Relaxed structures from a DFT study of an ordered monolayer of the phosphonic acid C2H7O3P (R-PO(OH)2 → RPO3H* + H*, R = ethyl, H* on a surface anion) on bare anatase TiO2(101)

They can include metastable forms, forms that only their symmetry keeps from distorting, and reference structures, such as a clean host or a free molecule. Many lattices were held, and may come from another functional. Learned potentials proposed many of the starting structures, and made any amorphous part.

A slab (4 C, 14 H, 38 O, 2 P and 16 Ti atoms), relaxed in rev-vdW-DF2 with the first 12 atoms held:
74
Lattice="1.8875 5.1237 0 -7.5501 0 0 0 0 36" pbc="T T F"
O -3.777 1.525 1
O -0.002 1.525 1
O -5.664 3.627 1.66
O -1.889 3.627 1.66
Ti -3.776 3.12 1.879
Ti -0.001 3.12 1.879
Ti -3.777 0.345 2.408
Ti -0.002 0.345 2.408
O -3.777 5.083 2.402
O -0.002 5.083 2.402
O -3.776 2.171 3.378
O -0.001 2.171 3.378
O -5.66 5.035 4.479
O -1.888 5.035 4.48
Ti -3.771 1.648 5.328
Ti 0.001 1.656 5.322
O -5.661 2.07 5.395
O -1.885 2.07 5.393
O -3.773 3.566 5.987
O 0.002 3.567 5.977
Ti -5.66 3.932 6.067
Ti -1.886 3.935 6.076
O -3.768 0.63 6.889
O 0.001 0.632 6.888
O -1.873 3.547 8.041
O -5.672 3.55 8.041
Ti -3.769 0.217 8.834
Ti 0.002 0.24 8.811
O -5.658 0.632 8.918
O -1.881 0.618 8.943
O -3.771 2.105 9.524
O 0.006 2.103 9.558
Ti -5.652 2.48 9.646
Ti -1.888 2.486 9.668
O -5.617 4.312 10.41
O -1.906 4.311 10.421
O -5.63 2.132 11.616
O -1.921 2.117 11.593
Ti -5.66 4.033 12.319
Ti -1.856 3.949 12.388
O 0.008 4.364 12.413
O -3.754 4.378 12.508
O 0.015 0.732 13.034
O -3.765 0.685 13.232
Ti -5.646 1.115 13.207
Ti -1.883 1.145 13.255
O -1.837 2.879 13.945
O -5.647 2.929 13.954
H -5.186 3.151 14.843
O -1.688 0.374 15.1
O -5.87 0.648 15.246
H -1.822 3.737 15.219
H 0.43 1.572 16.003
O -2.012 4.319 16.045
O -4.36 3.395 16.134
P -3.52 4.684 16.244
P -1.57 0.885 16.527
O -0.322 1.871 16.603
H -3.406 2.325 16.572
O -2.773 1.681 17.096
H 1.465 4.154 17.46
H -0.28 3.988 17.555
C 0.543 4.695 17.727
C -5.457 0.216 17.924
H -4.664 0.977 17.975
H -6.412 0.742 18.054
H -2.412 3.743 18.878
H -4.168 3.51 18.97
C -3.37 4.268 19.002
C -1.334 0.072 19.177
H -2.304 0.513 19.449
H -0.561 0.838 19.353
H 0.752 4.356 19.861
H -3.382 4.734 20

A slab (4 C, 14 H, 38 O, 2 P and 16 Ti atoms), relaxed in rev-vdW-DF2 with the first 12 atoms held:
74
Lattice="1.8875 5.1237 0 -7.5501 0 0 0 0 36" pbc="T T F"
O -3.777 1.525 1
O -0.002 1.525 1
O -5.664 3.627 1.66
O -1.889 3.627 1.66
Ti -3.776 3.12 1.879
Ti -0.001 3.12 1.879
Ti -3.777 0.345 2.408
Ti -0.002 0.345 2.408
O -3.777 5.083 2.402
O -0.002 5.083 2.402
O -3.776 2.171 3.378
O -0.001 2.171 3.378
O -5.659 5.035 4.481
O -1.888 5.035 4.482
Ti 0.003 1.65 5.325
Ti -3.773 1.651 5.321
O -5.66 2.068 5.399
O -1.886 2.072 5.393
O -3.773 3.566 5.989
O 0.002 3.566 5.981
Ti -5.661 3.934 6.078
Ti -1.885 3.929 6.078
O -3.763 0.632 6.89
O -0.006 0.634 6.89
O -5.668 3.554 8.042
O -1.877 3.552 8.05
Ti -3.775 0.238 8.811
Ti 0.009 0.236 8.828
O -5.657 0.64 8.916
O -1.884 0.629 8.951
O -3.771 2.11 9.539
O 0.004 2.109 9.567
Ti -5.656 2.497 9.665
Ti -1.885 2.481 9.674
O -5.629 4.318 10.41
O -1.906 4.325 10.422
O -5.638 2.136 11.607
O -1.915 2.149 11.629
Ti -1.913 4.024 12.33
Ti -5.636 4.018 12.374
O -0.001 4.43 12.403
O -3.762 4.394 12.494
O 0.016 0.745 13.121
O -3.791 0.704 13.222
Ti -1.876 1.078 13.23
Ti -5.653 1.23 13.272
O -5.651 2.975 13.936
O -1.825 2.901 13.953
H -1.993 3.381 14.845
O -1.841 0.288 15.111
O -5.837 0.78 15.305
H -5.244 3.437 15.319
H 0.294 1.507 16.013
O -2.429 4.008 16.14
O -4.959 3.772 16.26
P -3.742 4.773 16.328
P -1.729 0.783 16.544
O -0.444 1.716 16.663
H -2.748 2.684 16.672
O -2.895 1.708 17.011
H 1.004 3.958 17.622
H -0.755 4.052 17.626
C 0.16 4.631 17.809
C -5.631 0.283 18.017
H -4.767 0.966 18.055
H -6.533 0.892 18.165
H -4.488 3.607 19.025
H -2.716 3.712 18.962
C -3.636 4.304 19.078
C -1.702 0.089 19.229
H -2.597 0.694 19.434
H -0.821 0.727 19.402
H 0.22 4.392 19.963
H -3.625 4.751 20.084

A slab (4 C, 14 H, 54 O, 2 P and 24 Ti atoms), relaxed in rev-vdW-DF2 with the first 18 atoms held:
98
Lattice="-5.6626 -5.1237 0 5.6626 -5.1237 0 0 0 36" pbc="T T F"
O -0.002 -8.722 1
O -1.889 -3.598 1
O 1.886 -3.598 1
O -1.889 -6.62 1.66
O 1.886 -6.62 1.66
O -0.002 -1.496 1.66
Ti -0.001 -7.128 1.879
Ti -1.889 -2.004 1.879
Ti 1.886 -2.004 1.879
Ti -0.002 -9.903 2.408
O -3.777 -5.164 2.402
O -0.002 -5.164 2.402
O 3.773 -5.164 2.402
Ti -1.89 -4.779 2.408
Ti 1.885 -4.779 2.408
O -0.001 -8.077 3.378
O -1.889 -2.953 3.378
O 1.886 -2.953 3.378
O -1.886 -5.212 4.482
O 1.884 -5.211 4.481
O -0.002 -0.086 4.484
Ti -0.001 -8.601 5.325
Ti -1.89 -3.469 5.32
Ti 1.887 -3.461 5.318
O -1.888 -8.171 5.394
O 1.886 -8.17 5.392
O -0.002 -3.051 5.4
O -3.775 -6.68 5.984
O -0.001 -6.676 5.988
O 3.772 -6.678 5.984
Ti -1.886 -6.312 6.08
Ti 1.884 -6.312 6.07
Ti -0.003 -1.19 6.09
O 0 -9.602 6.895
O -1.902 -4.486 6.886
O 1.897 -4.484 6.884
O 0.002 -1.558 8.034
O -1.883 -6.684 8.057
O 1.881 -6.681 8.056
Ti -0.001 -10.011 8.831
Ti -1.888 -4.87 8.812
Ti 1.887 -4.856 8.801
O -3.781 -4.466 8.944
O -0.001 -4.487 8.914
O 3.78 -4.463 8.94
O -1.888 -2.998 9.525
O 1.886 -2.999 9.535
O 0.003 -8.127 9.608
Ti -1.885 -7.743 9.687
Ti 1.888 -7.74 9.669
Ti -0.003 -2.633 9.679
O -1.896 -5.888 10.424
O 1.891 -5.883 10.42
O -0.005 -0.821 10.397
O -1.954 -8.048 11.635
O 1.985 -8.034 11.642
O -0.019 -3.012 11.601
Ti -1.866 -6.182 12.341
Ti 1.863 -6.154 12.315
O -3.777 -5.826 12.45
O -0.004 -5.82 12.425
Ti -0.012 -1.173 12.359
O 3.773 -5.839 12.477
O 0.003 -9.439 12.813
O 1.911 -4.401 13.239
Ti -3.822 -4.014 13.184
Ti 3.824 -4 13.229
O -1.915 -4.418 13.286
Ti 0.007 -3.904 13.359
O 0.01 -2.176 13.931
O -1.908 -7.303 13.96
O 1.849 -7.289 13.972
H -1.748 -6.978 14.912
H 1.601 -6.953 14.853
O -4.317 -4.558 15.111
O 4.393 -4.533 15.078
O 0.044 -4.681 15.189
P 0.015 -9.708 15.93
H -2.873 -4.243 16.031
O -1.356 -6.471 16.343
H -0.024 -1.788 16.257
P -0.835 -5.03 16.402
O -2.045 -4.015 16.551
H -0.542 -7.675 16.713
O 0.048 -8.498 16.936
H 2.112 -4.826 16.902
C -0.009 -0.933 16.953
H -3.555 -6.343 17.425
H -0.982 -0.912 17.472
H 1.59 -6.392 17.591
C 1.586 -5.301 17.745
C -4.501 -6.128 17.942
C 0.158 -4.754 17.877
H 0.169 -3.667 18.05
H -4.389 -5.188 18.503
H -0.382 -5.213 18.722
H 2.155 -5.094 18.664
H 0.991 -1.806 18.677

A slab (4 C, 14 H, 54 O, 2 P and 24 Ti atoms), relaxed in rev-vdW-DF2 with the first 18 atoms held:
98
Lattice="-9.4376 5.1237 0 -1.8875 -5.1237 0 0 0 36" pbc="T T F"
O -1.889 -3.598 1
O -7.552 1.525 1
O -3.777 1.525 1
O -7.552 -1.496 1.66
O -3.777 -1.496 1.66
O -9.44 3.627 1.66
Ti -5.664 -2.004 1.879
Ti -1.889 -2.004 1.879
Ti -7.551 3.12 1.879
Ti -1.89 -4.779 2.408
O -9.439 -0.04 2.402
O -5.664 -0.04 2.402
O -1.889 -0.04 2.402
Ti -7.552 0.345 2.408
Ti -3.777 0.345 2.408
O -5.664 -2.953 3.378
O -1.889 -2.953 3.378
O -7.552 2.171 3.378
O -7.552 -0.09 4.48
O -3.775 -0.09 4.477
O -9.437 5.032 4.489
Ti -1.883 -3.489 5.33
Ti -7.557 1.656 5.32
Ti -3.777 1.655 5.314
O -3.775 -3.057 5.393
O -9.439 2.07 5.398
O -5.664 2.068 5.396
O -5.664 -1.559 5.977
O -1.886 -1.559 5.989
O -7.551 3.562 5.989
Ti -7.552 -1.192 6.072
Ti -3.77 -1.202 6.066
Ti -9.443 3.931 6.105
O -1.883 -4.493 6.901
O -7.563 0.636 6.885
O -3.772 0.633 6.882
O -7.542 -1.56 8.044
O -3.777 -1.573 8.035
O -9.432 3.551 8.064
Ti -1.876 -4.922 8.848
Ti -7.562 0.261 8.807
Ti -3.778 0.254 8.788
O -1.887 0.629 8.932
O -5.661 0.659 8.911
O -9.438 0.619 8.968
O -1.879 -3.013 9.532
O -7.558 2.123 9.541
O -5.655 -3.023 9.582
Ti -3.757 -2.65 9.647
Ti -9.445 2.489 9.742
Ti -5.66 2.496 9.654
O -7.529 -0.776 10.411
O -3.799 -0.804 10.381
O -9.466 4.313 10.452
O -3.653 -2.947 11.618
O -5.735 2.176 11.589
O -9.456 2.13 11.668
Ti -7.618 -1.065 12.314
Ti -3.793 -1.064 12.262
O -9.468 -0.692 12.442
Ti -9.435 3.95 12.442
O -5.676 -0.752 12.466
O -1.881 -0.727 12.505
O -3.778 0.816 12.78
Ti -3.77 -4.006 13.213
O -7.538 0.702 13.197
Ti -5.648 1.114 13.167
O -1.915 -4.403 13.316
Ti -9.452 1.168 13.417
O -5.737 2.916 13.906
O -3.834 -2.131 13.957
O -9.404 2.919 14.022
H -4.445 -1.943 14.704
H -5.967 3.206 14.872
O -5.106 0.58 15.069
O -2.495 0.663 15.077
O -9.332 0.427 15.211
H -9.099 3.429 15.53
P -3.81 0.908 15.833
O -5.676 -2.661 16.227
O -8.114 -1.541 16.287
H -6.573 -2.217 16.362
P -9.296 -0.577 16.382
O -8.796 3.783 16.435
H -3.899 -1.103 17.07
C -3.755 -0.047 17.353
H -7.467 1.517 17.389
H -1.584 -0.178 17.536
H -4.64 0.248 17.944
C -9.229 0.335 17.931
H -9.97 1.149 17.854
C -2.448 0.154 18.13
C -7.825 0.883 18.213
H -7.11 0.059 18.352
H -2.3 1.213 18.396
H -9.565 -0.349 18.728
H -2.471 -0.428 19.063
H -7.831 1.492 19.13

A slab (4 C, 14 H, 54 O, 2 P and 24 Ti atoms), relaxed in rev-vdW-DF2 with the first 18 atoms held:
98
Lattice="-5.6626 -5.1237 0 5.6626 -5.1237 0 0 0 36" pbc="T T F"
O -0.002 -8.722 1
O -1.889 -3.598 1
O 1.886 -3.598 1
O -1.889 -6.62 1.66
O 1.886 -6.62 1.66
O -0.002 -1.496 1.66
Ti -0.001 -7.128 1.879
Ti -1.889 -2.004 1.879
Ti 1.886 -2.004 1.879
Ti -0.002 -9.903 2.408
O -3.777 -5.164 2.402
O -0.002 -5.164 2.402
O 3.773 -5.164 2.402
Ti -1.89 -4.779 2.408
Ti 1.885 -4.779 2.408
O -0.001 -8.077 3.378
O -1.889 -2.953 3.378
O 1.886 -2.953 3.378
O -1.889 -5.212 4.485
O 1.886 -5.21 4.482
O 0 -0.086 4.482
Ti -0.001 -8.591 5.315
Ti -1.894 -3.469 5.321
Ti 1.889 -3.471 5.329
O -1.887 -8.17 5.395
O 1.884 -8.172 5.395
O -0.003 -3.05 5.396
O -3.775 -6.678 5.985
O -0.002 -6.676 5.988
O 3.772 -6.678 5.982
Ti -1.888 -6.311 6.083
Ti 1.885 -6.304 6.081
Ti -0.002 -1.198 6.076
O -0.008 -9.606 6.887
O -1.897 -4.483 6.89
O 1.891 -4.484 6.889
O 1.887 -6.683 8.046
O 0.004 -1.56 8.038
O -1.886 -6.68 8.062
Ti -0.001 -9.99 8.792
Ti -1.901 -4.872 8.816
Ti 1.891 -4.888 8.843
O -3.785 -4.476 8.937
O -0.005 -4.488 8.929
O 3.778 -4.467 8.941
O -1.888 -3.003 9.541
O 1.887 -3.001 9.537
O -0.004 -8.126 9.576
Ti -1.89 -7.748 9.689
Ti 1.883 -7.728 9.678
Ti -0.001 -2.651 9.657
O -1.904 -5.888 10.437
O 1.884 -5.906 10.424
O -0.032 -0.809 10.39
O -1.94 -8.058 11.633
O 1.94 -8.082 11.6
O 0.038 -2.983 11.621
Ti -1.951 -6.191 12.344
Ti -0.001 -1.093 12.262
Ti 1.899 -6.275 12.428
O -3.808 -5.928 12.504
O -0.002 -5.801 12.461
O 3.763 -5.82 12.464
O 0.015 -9.441 12.827
O -1.945 -4.428 13.244
O 1.916 -4.363 13.249
Ti 3.834 -3.991 13.24
Ti 0.054 -4.043 13.258
Ti -3.805 -3.909 13.27
O 1.929 -7.322 13.949
O -1.864 -7.31 13.97
O -0.229 -2.151 13.966
H -1.069 -1.992 14.446
H -1.714 -6.943 14.916
O 0.012 -4.578 15.144
O 4.392 -4.592 15.086
O -4.332 -4.557 15.158
P 0.001 -9.697 15.968
H -2.882 -4.164 16.075
O -1.363 -6.394 16.304
P -0.831 -4.959 16.37
H 0.096 -1.773 16.377
O -2.03 -3.93 16.551
H -0.549 -7.63 16.685
H 2.13 -4.78 16.795
O -0.031 -8.479 16.957
C 0.014 -0.894 17.036
H 1.605 -6.357 17.431
H -0.979 -0.928 17.517
H -3.537 -6.142 17.587
C 1.619 -5.275 17.635
C 0.202 -4.713 17.822
H 0.229 -3.63 18.017
C -4.514 -5.999 18.07
H 2.21 -5.108 18.548
H -4.497 -5.053 18.631
H -0.318 -5.184 18.673
H 1.011 -1.691 18.796

A slab (2 C, 7 H, 35 O, 1 P and 16 Ti atoms), relaxed in rev-vdW-DF2 with the first 12 atoms held:
61
Lattice="1.8875 5.1237 0 -7.5501 0 0 0 0 36" pbc="T T F"
O -3.777 1.525 1
O -0.002 1.525 1
O -5.664 3.627 1.66
O -1.889 3.627 1.66
Ti -3.776 3.12 1.879
Ti -0.001 3.12 1.879
Ti -3.777 0.345 2.408
Ti -0.002 0.345 2.408
O -3.777 5.083 2.402
O -0.002 5.083 2.402
O -3.776 2.171 3.378
O -0.001 2.171 3.378
O -5.663 5.033 4.483
O -1.884 5.037 4.48
Ti 0.006 1.649 5.334
Ti -3.776 1.658 5.314
O -5.66 2.068 5.399
O -1.886 2.075 5.39
O -3.775 3.57 5.975
O 0.005 3.563 5.998
Ti -5.661 3.943 6.078
Ti -1.885 3.926 6.073
O -3.765 0.64 6.887
O -0.006 0.629 6.891
O -1.907 3.553 8.036
O -5.634 3.557 8.058
Ti -3.785 0.256 8.791
Ti 0.013 0.224 8.855
O -5.657 0.647 8.93
O -1.887 0.626 8.942
O 0.006 2.128 9.491
O -3.773 2.097 9.612
Ti -5.661 2.514 9.682
Ti -1.872 2.473 9.652
O -5.647 4.327 10.446
O -1.908 4.317 10.383
O -5.801 2.137 11.624
O -1.742 2.174 11.616
Ti -1.912 4.084 12.262
Ti -5.673 3.935 12.462
O -3.793 4.354 12.474
O 0.01 4.412 12.484
O -3.778 0.825 12.794
Ti -5.692 1.138 13.249
Ti -1.894 1.121 13.199
O -0.005 0.674 13.351
O -1.899 2.993 13.937
O -5.62 2.865 13.995
H -2.454 3.232 14.711
O -5.047 0.414 15.075
O -2.461 0.678 15.082
H -4.677 2.867 15.309
P -3.798 0.952 15.8
O -3.981 2.531 15.98
H -1.745 3.268 16.955
H -0.131 4.012 17.031
C -3.653 0.272 17.458
C -1.129 4.001 17.493
H -4.666 0.274 17.894
H -3.048 0.998 18.028
H -1.029 3.661 18.534

A slab (2 C, 7 H, 35 O, 1 P and 16 Ti atoms), relaxed in rev-vdW-DF2 with the first 12 atoms held:
61
Lattice="1.8875 5.1237 0 -7.5501 0 0 0 0 36" pbc="T T F"
O -3.777 1.525 1
O -0.002 1.525 1
O -5.664 3.627 1.66
O -1.889 3.627 1.66
Ti -3.776 3.12 1.879
Ti -0.001 3.12 1.879
Ti -3.777 0.345 2.408
Ti -0.002 0.345 2.408
O -3.777 5.083 2.402
O -0.002 5.083 2.402
O -3.776 2.171 3.378
O -0.001 2.171 3.378
O -5.659 5.037 4.481
O -1.888 5.033 4.483
Ti -3.77 1.649 5.333
Ti -0.001 1.658 5.315
O -5.661 2.076 5.39
O -1.885 2.069 5.399
O -3.771 3.564 5.998
O 0.001 3.57 5.976
Ti -5.66 3.927 6.072
Ti -1.886 3.943 6.079
O -3.781 0.629 6.891
O 0.01 0.639 6.888
O -5.683 3.553 8.038
O -1.859 3.556 8.057
Ti -0.009 0.253 8.794
Ti -3.762 0.225 8.855
O -5.663 0.625 8.943
O -1.881 0.645 8.93
O -3.769 2.126 9.491
O 0.002 2.096 9.612
Ti -5.648 2.472 9.653
Ti -1.885 2.514 9.679
O -5.682 4.314 10.387
O -1.873 4.328 10.444
O -2.028 2.137 11.619
O -5.519 2.169 11.619
Ti -5.69 4.076 12.267
Ti -1.898 3.935 12.461
O -3.768 4.405 12.488
O -0.019 4.352 12.47
O -0.005 0.82 12.793
Ti -5.672 1.113 13.201
Ti -1.92 1.139 13.241
O -3.782 0.672 13.346
O -5.678 2.98 13.944
O -1.839 2.866 13.991
H -6.228 3.202 14.728
O -1.288 0.424 15.06
O -6.242 0.649 15.089
H -0.887 2.865 15.313
P -0.032 0.937 15.79
O -0.187 2.522 15.976
H -5.336 4.289 17.294
C 0.033 0.219 17.433
H -0.203 4.921 17.66
H -6.689 0.717 17.965
C -1.294 0.338 18.19
H -1.599 1.39 18.293
H 0.691 5.034 19.199

A slab (2 C, 7 H, 35 O, 1 P and 16 Ti atoms), relaxed in rev-vdW-DF2 with the first 12 atoms held:
61
Lattice="1.8875 5.1237 0 -7.5501 0 0 0 0 36" pbc="T T F"
O -3.777 1.525 1
O -0.002 1.525 1
O -5.664 3.627 1.66
O -1.889 3.627 1.66
Ti -3.776 3.12 1.879
Ti -0.001 3.12 1.879
Ti -3.777 0.345 2.408
Ti -0.002 0.345 2.408
O -3.777 5.083 2.402
O -0.002 5.083 2.402
O -3.776 2.171 3.378
O -0.001 2.171 3.378
O -5.659 5.038 4.48
O -1.889 5.034 4.485
Ti -3.772 1.655 5.32
Ti 0.002 1.651 5.322
O -5.659 2.073 5.393
O -1.886 2.071 5.398
O -3.771 3.566 5.993
O 0 3.57 5.977
Ti -5.661 3.932 6.08
Ti -1.884 3.933 6.082
O -3.773 0.635 6.889
O 0.003 0.64 6.889
O -5.678 3.554 8.03
O -1.865 3.565 8.067
Ti -0.002 0.237 8.819
Ti -3.767 0.253 8.809
O -5.661 0.624 8.936
O -1.884 0.66 8.934
O -3.767 2.133 9.509
O -0.003 2.1 9.596
Ti -5.662 2.485 9.661
Ti -1.885 2.499 9.696
O -5.7 4.309 10.389
O -1.846 4.357 10.439
O -5.563 2.142 11.582
O -1.978 2.193 11.667
Ti -5.62 3.992 12.327
Ti -1.917 4.064 12.338
O -3.764 4.425 12.416
O 0.003 4.399 12.509
O 0.011 0.815 12.838
Ti -1.814 1.081 13.246
O -3.776 0.67 13.338
Ti -5.657 1.203 13.272
O -5.616 2.948 13.911
O -1.951 2.937 13.991
H -1.857 3.238 14.911
O -6.237 0.577 15.096
O -1.285 0.632 15.13
H -5.632 3.329 15.421
P 0.021 0.28 15.884
O -5.671 3.875 16.293
H -0.001 2.245 17.175
C 0.061 1.176 17.438
H -5.326 1.173 17.69
H -0.856 0.912 17.99
C -6.225 0.897 18.259
H -4.266 4.957 18.529
H -6.236 1.488 19.186
